Relaxed structures from a DFT study of CoCl adsorbed on Si-terminated CoSi2(111) precovered with 8.1 Cl per nm²

They can include metastable forms and reference structures, such as a clean host or a free molecule. Learned potentials proposed many of the starting structures, and made any amorphous part.

A slab (Cl10Co37Si72, net moment 1.5 μB), relaxed in rev-vdW-DF2 with the first 54 atoms held:
119
Lattice="11.3475 0 0 -5.6737 9.8272 0 0 0 27.5" pbc="T T F"
Si 0 2.184 6
Si 3.783 2.184 6
Si 7.565 2.184 6
Si -1.891 5.46 6
Si 1.891 5.46 6
Si 5.674 5.46 6
Si -3.782 8.735 6
Si 0 8.735 6
Si 3.783 8.735 6
Co 1.891 1.092 6.772
Co 5.674 1.092 6.772
Co 9.456 1.092 6.772
Co 0 4.368 6.772
Co 3.783 4.368 6.772
Co 7.565 4.368 6.772
Co -1.891 7.643 6.772
Co 1.891 7.643 6.772
Co 5.674 7.643 6.772
Si 0 0 7.544
Si 3.783 0 7.544
Si 7.565 0 7.544
Si -1.891 3.276 7.544
Si 1.891 3.276 7.544
Si 5.674 3.276 7.544
Si -3.783 6.552 7.544
Si 0 6.552 7.544
Si 3.783 6.552 7.544
Si 1.891 1.092 9.088
Si 5.674 1.092 9.088
Si 9.456 1.092 9.088
Si 0 4.368 9.088
Si 3.783 4.368 9.088
Si 7.565 4.368 9.088
Si -1.891 7.643 9.088
Si 1.891 7.643 9.088
Si 5.674 7.643 9.088
Co 0 0 9.861
Co 3.783 0 9.861
Co 7.565 0 9.861
Co -1.891 3.276 9.861
Co 1.891 3.276 9.861
Co 5.674 3.276 9.861
Co -3.783 6.552 9.861
Co 0 6.552 9.861
Co 3.783 6.552 9.861
Si 0 2.184 10.633
Si 3.783 2.184 10.633
Si 7.565 2.184 10.633
Si -1.891 5.46 10.633
Si 1.891 5.46 10.633
Si 5.674 5.46 10.633
Si -3.782 8.735 10.633
Si 0 8.735 10.633
Si 3.783 8.735 10.633
Si 5.696 3.249 12.158
Si -1.868 3.271 12.182
Si 1.903 3.279 12.175
Si -3.762 6.537 12.163
Si 0.027 6.558 12.189
Si 3.765 6.553 12.167
Si -5.664 9.822 12.175
Si -1.856 9.824 12.174
Si 1.893 9.811 12.181
Co 5.651 5.44 12.889
Co -3.748 8.712 12.948
Co 0.002 2.184 12.99
Co 3.818 2.193 12.971
Co 7.584 2.158 12.957
Co -1.856 5.467 12.964
Co 1.898 5.451 12.994
Co 0.008 8.738 13.011
Co 3.779 8.737 12.963
Si 1.914 1.082 13.568
Si 7.575 4.363 13.598
Si 5.681 7.645 13.626
Si 5.687 1.098 13.747
Si 9.463 1.088 13.748
Si 3.774 4.359 13.736
Si 1.896 7.641 13.741
Si 0.005 4.359 13.759
Si -1.88 7.642 13.752
Si 5.65 5.465 15.089
Si 7.59 2.217 15.245
Si -0.074 2.163 15.312
Si 3.821 2.202 15.263
Si 1.923 5.444 15.275
Si -1.885 5.462 15.255
Si -3.764 8.718 15.26
Si 3.816 8.736 15.253
Si -0.065 8.79 15.305
Co 1.894 1.093 15.791
Co 7.547 4.419 15.845
Co 5.685 7.626 15.896
Co 5.683 1.116 16.104
Co 9.462 1.098 16.1
Co -0.005 4.33 16.101
Co 3.821 4.386 16.141
Co -1.865 7.666 16.123
Co 1.883 7.65 16.063
Si 1.869 3.174 16.544
Si 0.012 6.572 16.533
Si 1.864 9.813 16.514
Si 7.528 6.532 16.636
Si 5.784 3.366 16.664
Si 3.868 6.603 16.697
Si -5.583 9.798 16.706
Si 3.709 0.073 16.752
Si 9.354 3.335 16.777
Co 5.713 5.503 17.481
Cl 8.604 0.476 18.273
Cl 5.915 2.066 18.328
Cl 2.915 3.691 18.335
Cl 0.111 5.378 18.292
Cl -2.62 7.078 18.313
Cl 2.663 7.224 18.356
Cl 3.574 0.222 18.84
Cl -5.368 9.799 18.788
Cl 9.111 3.47 18.862
Cl 5.735 5.544 19.578

A slab (Cl10Co37Si72, net moment 1.8 μB), relaxed in rev-vdW-DF2 with the first 54 atoms held:
119
Lattice="11.3475 0 0 -5.6737 9.8272 0 0 0 27.5" pbc="T T F"
Si 0 2.184 6
Si 3.783 2.184 6
Si 7.565 2.184 6
Si -1.891 5.46 6
Si 1.891 5.46 6
Si 5.674 5.46 6
Si -3.782 8.735 6
Si 0 8.735 6
Si 3.783 8.735 6
Co 1.891 1.092 6.772
Co 5.674 1.092 6.772
Co 9.456 1.092 6.772
Co 0 4.368 6.772
Co 3.783 4.368 6.772
Co 7.565 4.368 6.772
Co -1.891 7.643 6.772
Co 1.891 7.643 6.772
Co 5.674 7.643 6.772
Si 0 0 7.544
Si 3.783 0 7.544
Si 7.565 0 7.544
Si -1.891 3.276 7.544
Si 1.891 3.276 7.544
Si 5.674 3.276 7.544
Si -3.783 6.552 7.544
Si 0 6.552 7.544
Si 3.783 6.552 7.544
Si 1.891 1.092 9.088
Si 5.674 1.092 9.088
Si 9.456 1.092 9.088
Si 0 4.368 9.088
Si 3.783 4.368 9.088
Si 7.565 4.368 9.088
Si -1.891 7.643 9.088
Si 1.891 7.643 9.088
Si 5.674 7.643 9.088
Co 0 0 9.861
Co 3.783 0 9.861
Co 7.565 0 9.861
Co -1.891 3.276 9.861
Co 1.891 3.276 9.861
Co 5.674 3.276 9.861
Co -3.783 6.552 9.861
Co 0 6.552 9.861
Co 3.783 6.552 9.861
Si 0 2.184 10.633
Si 3.783 2.184 10.633
Si 7.565 2.184 10.633
Si -1.891 5.46 10.633
Si 1.891 5.46 10.633
Si 5.674 5.46 10.633
Si -3.782 8.735 10.633
Si 0 8.735 10.633
Si 3.783 8.735 10.633
Si 1.924 3.247 12.149
Si -1.893 3.277 12.125
Si 0.042 6.528 12.147
Si -5.632 9.813 12.149
Si -1.883 9.822 12.145
Si 1.932 9.803 12.147
Si 5.671 3.249 12.152
Si 3.812 6.535 12.152
Si -3.761 6.568 12.152
Co 0.002 2.183 12.869
Co 7.599 2.164 12.991
Co -1.857 5.44 12.991
Co 1.929 5.422 13.034
Co 5.718 5.434 13.021
Co 0.045 8.709 12.988
Co 3.834 8.721 13.034
Co 3.764 2.129 13.101
Co -3.744 8.778 13.101
Si 5.698 1.078 13.523
Si 7.594 4.351 13.529
Si -1.867 7.629 13.523
Si 1.925 7.624 13.549
Si 9.458 1.082 13.574
Si 3.809 4.346 13.559
Si 0.01 4.371 13.574
Si 5.706 7.632 13.559
Si 1.784 1.154 13.752
Si -0.415 2.424 15.013
Si 6.99 2.523 15.302
Si -2.473 5.787 15.302
Si 1.206 5.801 15.322
Si 5.027 5.833 15.316
Si -0.62 9.093 15.255
Si 3.144 9.158 15.322
Si 3.132 2.518 15.408
Si -4.397 9.131 15.408
Co 5.05 1.461 15.615
Co 3.105 4.742 15.639
Co 6.917 4.742 15.615
Co -2.523 7.999 15.615
Co 1.242 8.018 15.628
Co 5.011 8.043 15.639
Co 8.918 1.534 15.79
Co -0.652 4.613 15.79
Co 1.285 1.442 16.107
Si 6.91 0.382 16.62
Si 5.039 3.65 16.592
Si -0.658 6.927 16.62
Si 3.103 6.944 16.592
Si 6.923 6.914 16.592
Si 3.255 0.305 16.679
Si 10.68 0.225 16.947
Si 1.362 3.741 16.947
Si 8.672 3.728 16.875
Co -0.631 2.548 17.22
Cl 5.048 3.504 18.64
Cl 3.097 6.947 18.642
Cl 7.056 6.98 18.64
Cl 3.291 0.284 18.741
Cl 7.014 0.366 18.681
Cl -0.593 6.846 18.681
Cl 8.11 4.053 18.826
Cl 1.97 4.064 18.889
Cl 5.03 9.364 18.889
Cl -0.642 2.555 19.322

A slab (Cl10Co37Si72, net moment 1.5 μB), relaxed in rev-vdW-DF2 with the first 54 atoms held:
119
Lattice="11.3475 0 0 -5.6737 9.8272 0 0 0 27.5" pbc="T T F"
Si 0 2.184 6
Si 3.783 2.184 6
Si 7.565 2.184 6
Si -1.891 5.46 6
Si 1.891 5.46 6
Si 5.674 5.46 6
Si -3.782 8.735 6
Si 0 8.735 6
Si 3.783 8.735 6
Co 1.891 1.092 6.772
Co 5.674 1.092 6.772
Co 9.456 1.092 6.772
Co 0 4.368 6.772
Co 3.783 4.368 6.772
Co 7.565 4.368 6.772
Co -1.891 7.643 6.772
Co 1.891 7.643 6.772
Co 5.674 7.643 6.772
Si 0 0 7.544
Si 3.783 0 7.544
Si 7.565 0 7.544
Si -1.891 3.276 7.544
Si 1.891 3.276 7.544
Si 5.674 3.276 7.544
Si -3.783 6.552 7.544
Si 0 6.552 7.544
Si 3.783 6.552 7.544
Si 1.891 1.092 9.088
Si 5.674 1.092 9.088
Si 9.456 1.092 9.088
Si 0 4.368 9.088
Si 3.783 4.368 9.088
Si 7.565 4.368 9.088
Si -1.891 7.643 9.088
Si 1.891 7.643 9.088
Si 5.674 7.643 9.088
Co 0 0 9.861
Co 3.783 0 9.861
Co 7.565 0 9.861
Co -1.891 3.276 9.861
Co 1.891 3.276 9.861
Co 5.674 3.276 9.861
Co -3.783 6.552 9.861
Co 0 6.552 9.861
Co 3.783 6.552 9.861
Si 0 2.184 10.633
Si 3.783 2.184 10.633
Si 7.565 2.184 10.633
Si -1.891 5.46 10.633
Si 1.891 5.46 10.633
Si 5.674 5.46 10.633
Si -3.782 8.735 10.633
Si 0 8.735 10.633
Si 3.783 8.735 10.633
Si 5.704 3.242 12.159
Si -1.857 3.256 12.191
Si 1.899 3.268 12.182
Si -3.738 6.542 12.159
Si 0.016 6.559 12.19
Si 3.766 6.561 12.165
Si -5.663 9.824 12.182
Si -1.862 9.81 12.175
Si 1.892 9.81 12.19
Co 5.681 5.455 12.845
Co 0.014 2.175 13.022
Co 3.818 2.168 12.956
Co 7.592 2.15 12.968
Co -1.849 5.453 12.968
Co 1.88 5.458 12.976
Co -3.751 8.713 12.956
Co 0.002 8.734 13.011
Co 3.778 8.746 12.975
Si 1.921 1.075 13.604
Si 3.787 4.361 13.621
Si 7.576 4.361 13.599
Si 5.682 7.643 13.621
Si 1.891 7.643 13.744
Si 5.686 1.093 13.754
Si 9.477 1.094 13.783
Si 0.008 4.348 13.783
Si -1.887 7.632 13.754
Si 5.664 5.465 15.043
Si 3.805 2.2 15.271
Si 7.582 2.203 15.265
Si -1.899 5.436 15.265
Si 1.898 5.447 15.271
Si -3.785 8.708 15.271
Si 3.797 8.736 15.271
Si -0.08 8.781 15.31
Si -0.019 2.194 15.385
Co 1.907 1.083 15.831
Co 7.518 4.395 15.849
Co 3.805 4.401 15.891
Co 5.656 7.608 15.89
Co 5.675 1.102 16.108
Co 9.476 1.106 16.128
Co -0.002 4.343 16.128
Co -1.899 7.637 16.108
Co 1.86 7.661 16.071
Si -0.01 6.58 16.54
Si 1.862 9.821 16.54
Si 5.676 3.37 16.634
Si 7.484 6.503 16.634
Si 1.972 3.233 16.71
Si 3.819 6.531 16.663
Si -5.597 9.778 16.71
Si 3.722 0.035 16.764
Si 9.344 3.34 16.794
Co 5.648 5.474 17.469
Cl 8.591 0.49 18.305
Cl 5.832 2.081 18.311
Cl 0.088 5.417 18.305
Cl -2.669 7.011 18.311
Cl 2.641 7.211 18.326
Cl 2.184 3.074 18.781
Cl -5.353 9.674 18.78
Cl 3.674 0.062 18.858
Cl 9.083 3.491 18.873
Cl 5.604 5.502 19.556

A slab (Cl10Co37Si72, net moment 1.6 μB), relaxed in rev-vdW-DF2 with the first 54 atoms held:
119
Lattice="11.3475 0 0 -5.6737 9.8272 0 0 0 27.5" pbc="T T F"
Si 0 2.184 6
Si 3.783 2.184 6
Si 7.565 2.184 6
Si -1.891 5.46 6
Si 1.891 5.46 6
Si 5.674 5.46 6
Si -3.782 8.735 6
Si 0 8.735 6
Si 3.783 8.735 6
Co 1.891 1.092 6.772
Co 5.674 1.092 6.772
Co 9.456 1.092 6.772
Co 0 4.368 6.772
Co 3.783 4.368 6.772
Co 7.565 4.368 6.772
Co -1.891 7.643 6.772
Co 1.891 7.643 6.772
Co 5.674 7.643 6.772
Si 0 0 7.544
Si 3.783 0 7.544
Si 7.565 0 7.544
Si -1.891 3.276 7.544
Si 1.891 3.276 7.544
Si 5.674 3.276 7.544
Si -3.783 6.552 7.544
Si 0 6.552 7.544
Si 3.783 6.552 7.544
Si 1.891 1.092 9.088
Si 5.674 1.092 9.088
Si 9.456 1.092 9.088
Si 0 4.368 9.088
Si 3.783 4.368 9.088
Si 7.565 4.368 9.088
Si -1.891 7.643 9.088
Si 1.891 7.643 9.088
Si 5.674 7.643 9.088
Co 0 0 9.861
Co 3.783 0 9.861
Co 7.565 0 9.861
Co -1.891 3.276 9.861
Co 1.891 3.276 9.861
Co 5.674 3.276 9.861
Co -3.783 6.552 9.861
Co 0 6.552 9.861
Co 3.783 6.552 9.861
Si 0 2.184 10.633
Si 3.783 2.184 10.633
Si 7.565 2.184 10.633
Si -1.891 5.46 10.633
Si 1.891 5.46 10.633
Si 5.674 5.46 10.633
Si -3.782 8.735 10.633
Si 0 8.735 10.633
Si 3.783 8.735 10.633
Si 0.018 0.013 12.191
Si 5.688 3.236 12.162
Si -1.858 3.257 12.191
Si 1.889 3.253 12.191
Si 0.017 6.546 12.181
Si -3.741 6.559 12.162
Si 3.774 6.556 12.162
Si -1.869 9.814 12.182
Si 1.905 9.815 12.181
Co 5.69 5.45 12.848
Co 0.012 2.177 13.032
Co 3.783 2.153 12.966
Co 7.592 2.155 12.964
Co 1.883 5.448 12.966
Co -1.853 5.451 12.964
Co 0.016 8.726 12.974
Co 3.788 8.748 12.966
Co -3.756 8.75 12.966
Si 3.789 4.357 13.619
Si 7.582 4.358 13.621
Si 5.686 7.643 13.619
Si 5.683 1.095 13.714
Si -1.889 7.634 13.714
Si 1.912 7.631 13.714
Si 1.888 1.094 13.787
Si 9.479 1.093 13.785
Si 0.011 4.347 13.785
Si 5.682 5.454 15.047
Si 0.006 8.732 15.23
Si 3.774 2.207 15.258
Si 7.586 2.209 15.257
Si -1.903 5.428 15.257
Si 1.918 5.427 15.26
Si -3.807 8.731 15.258
Si 3.824 8.728 15.26
Si 0.006 2.18 15.394
Co 3.83 4.384 15.888
Co 7.532 4.387 15.888
Co 5.683 7.594 15.888
Co 5.679 1.079 16.049
Co -1.878 7.645 16.049
Co 1.891 7.644 16.047
Co 1.881 1.098 16.132
Co 9.478 1.099 16.134
Co 0.005 4.345 16.134
Si 0.004 6.583 16.496
Si -1.859 9.808 16.499
Si 1.866 9.808 16.496
Si 5.682 3.34 16.662
Si 3.844 6.516 16.659
Si 7.513 6.512 16.662
Si 1.983 3.327 16.796
Si 9.365 3.328 16.802
Si 5.676 9.722 16.797
Co 5.677 5.458 17.464
Cl 2.868 0.528 18.296
Cl 8.483 0.526 18.294
Cl 5.677 1.953 18.305
Cl 0.004 5.493 18.294
Cl -2.635 7.21 18.305
Cl 2.644 7.208 18.306
Cl 2.273 3.495 18.876
Cl 9.098 3.483 18.886
Cl 5.675 9.387 18.877
Cl 5.687 5.451 19.555

A slab (Cl9Co36Si72), relaxed in rev-vdW-DF2 with the first 54 atoms held:
117
Lattice="11.3475 0 0 -5.6737 9.8272 0 0 0 27.5" pbc="T T F"
Si 0 2.184 6
Si 3.783 2.184 6
Si 7.565 2.184 6
Si -1.891 5.46 6
Si 1.891 5.46 6
Si 5.674 5.46 6
Si -3.782 8.735 6
Si 0 8.735 6
Si 3.783 8.735 6
Co 1.891 1.092 6.772
Co 5.674 1.092 6.772
Co 9.456 1.092 6.772
Co 0 4.368 6.772
Co 3.783 4.368 6.772
Co 7.565 4.368 6.772
Co -1.891 7.643 6.772
Co 1.891 7.643 6.772
Co 5.674 7.643 6.772
Si 0 0 7.544
Si 3.783 0 7.544
Si 7.565 0 7.544
Si -1.891 3.276 7.544
Si 1.891 3.276 7.544
Si 5.674 3.276 7.544
Si -3.783 6.552 7.544
Si 0 6.552 7.544
Si 3.783 6.552 7.544
Si 1.891 1.092 9.088
Si 5.674 1.092 9.088
Si 9.456 1.092 9.088
Si 0 4.368 9.088
Si 3.783 4.368 9.088
Si 7.565 4.368 9.088
Si -1.891 7.643 9.088
Si 1.891 7.643 9.088
Si 5.674 7.643 9.088
Co 0 0 9.861
Co 3.783 0 9.861
Co 7.565 0 9.861
Co -1.891 3.276 9.861
Co 1.891 3.276 9.861
Co 5.674 3.276 9.861
Co -3.783 6.552 9.861
Co 0 6.552 9.861
Co 3.783 6.552 9.861
Si 0 2.184 10.633
Si 3.783 2.184 10.633
Si 7.565 2.184 10.633
Si -1.891 5.46 10.633
Si 1.891 5.46 10.633
Si 5.674 5.46 10.633
Si -3.782 8.735 10.633
Si 0 8.735 10.633
Si 3.783 8.735 10.633
Si -1.873 3.265 12.165
Si 1.909 3.265 12.165
Si 5.692 3.265 12.164
Si -3.764 6.541 12.164
Si 0.018 6.541 12.165
Si 3.8 6.542 12.164
Si -5.656 9.817 12.165
Si -1.873 9.816 12.165
Si 1.909 9.817 12.165
Co 0.014 2.175 12.98
Co 3.797 2.175 12.978
Co 7.579 2.176 12.978
Co -1.877 5.451 12.978
Co 1.905 5.451 12.978
Co 5.687 5.452 12.976
Co -3.768 8.727 12.978
Co 0.014 8.727 12.979
Co 3.796 8.727 12.978
Si 1.901 1.086 13.632
Si 5.683 1.086 13.632
Si 9.466 1.086 13.633
Si 0.009 4.362 13.633
Si 3.792 4.362 13.63
Si 7.574 4.362 13.631
Si -1.882 7.638 13.632
Si 1.901 7.638 13.633
Si 5.683 7.638 13.63
Si 0.016 2.174 15.319
Si 3.799 2.174 15.317
Si 7.582 2.174 15.317
Si -1.875 5.45 15.317
Si 1.908 5.45 15.318
Si 5.691 5.449 15.315
Si -3.766 8.726 15.317
Si 0.016 8.726 15.318
Si 3.799 8.726 15.318
Co 1.905 1.084 15.88
Co 5.688 1.084 15.88
Co 9.47 1.084 15.88
Co 0.014 4.36 15.88
Co 3.798 4.36 15.878
Co 7.579 4.36 15.879
Co -1.878 7.635 15.88
Co 1.906 7.635 15.881
Co 5.688 7.634 15.877
Si -1.883 3.271 16.649
Si 1.901 3.271 16.648
Si 5.682 3.272 16.648
Si -3.775 6.546 16.648
Si 0.008 6.546 16.648
Si 3.793 6.546 16.647
Si -5.665 9.821 16.648
Si -1.883 9.822 16.648
Si 1.9 9.823 16.648
Cl -1.876 3.267 18.722
Cl 1.908 3.267 18.721
Cl 5.69 3.266 18.722
Cl -3.766 6.542 18.722
Cl 0.017 6.543 18.721
Cl 3.799 6.542 18.72
Cl -5.658 9.817 18.721
Cl -1.876 9.818 18.721
Cl 1.907 9.816 18.721
